Relaxed point defects in CdSnAl3As5 (P1)

Each is one defect in a periodic cell, named by the atoms that it adds and removes. Nearby atoms may have rearranged, and its site needn't be the most stable one. Unless it was free, the lattice is the bulk crystal's, which may come from another functional.

One Cd vacancy (Al18As30Cd5Sn6, net moment 0.7 μB), relaxed in r2SCAN+rVV10:
59
Lattice="-3.5752 -9.0286 -4.9309 0.0035 12.0273 -4.9131 14.2474 12.0404 -4.8931" pbc="T T T"
As 9.471 15.286 -12.402
Al 8.312 10.602 -11.783
As 10.591 11.466 -11.565
As 11.813 18.561 -11.557
Al 9.468 6.715 -10.866
Al 10.681 13.805 -10.856
Al 2.312 6.823 -10.823
As 4.663 7.557 -10.729
Cd 3.526 3 -9.792
Cd 4.706 10.016 -9.776
Cd 11.87 10.013 -9.769
Cd 13.033 17.045 -9.782
As -1.389 3.626 -9.582
As 6.049 3.729 -9.618
As 7.232 10.747 -9.578
Sn -1.189 6.13 -8.928
Sn 5.942 6.224 -8.883
Sn 7.107 13.245 -8.853
As 0.088 0.032 -8.598
As 1.265 7.069 -8.572
As 8.433 7.061 -8.611
As 9.623 14.066 -8.595
As 10.828 21.064 -8.599
Al 0.009 2.437 -7.917
Al 7.197 2.393 -7.9
Al 8.393 9.436 -7.851
Al 1.183 9.453 -7.756
Al 9.586 16.441 -7.849
As 2.291 3.243 -7.497
As 3.487 10.261 -7.476
As 10.644 10.278 -7.467
As 11.844 17.255 -7.454
Al 1.161 -1.408 -6.881
Al 2.348 5.606 -6.885
Al 9.545 5.654 -6.901
Al 10.779 12.647 -6.867
Al 3.464 12.611 -6.774
As 3.449 -0.546 -6.661
As 4.63 6.481 -6.644
As 5.775 13.498 -6.601
As 13.09 13.333 -6.431
Al 3.504 1.803 -5.939
Al 4.692 8.829 -5.92
Al 11.942 8.89 -5.93
As -2.466 -4.483 -5.812
As -1.249 2.535 -5.793
As 5.868 2.556 -5.819
As 7.042 9.569 -5.807
As -0.075 9.899 -5.684
Cd 5.904 5.011 -4.868
As 0.131 -1.273 -4.66
As 8.439 5.711 -4.693
As 1.302 5.758 -4.675
Sn 8.329 8.226 -3.981
Sn 1.153 8.294 -4.044
Sn -0.027 1.212 -3.889
As 2.486 2.029 -3.667
Al 2.435 4.42 -2.937
As 4.699 5.256 -2.558
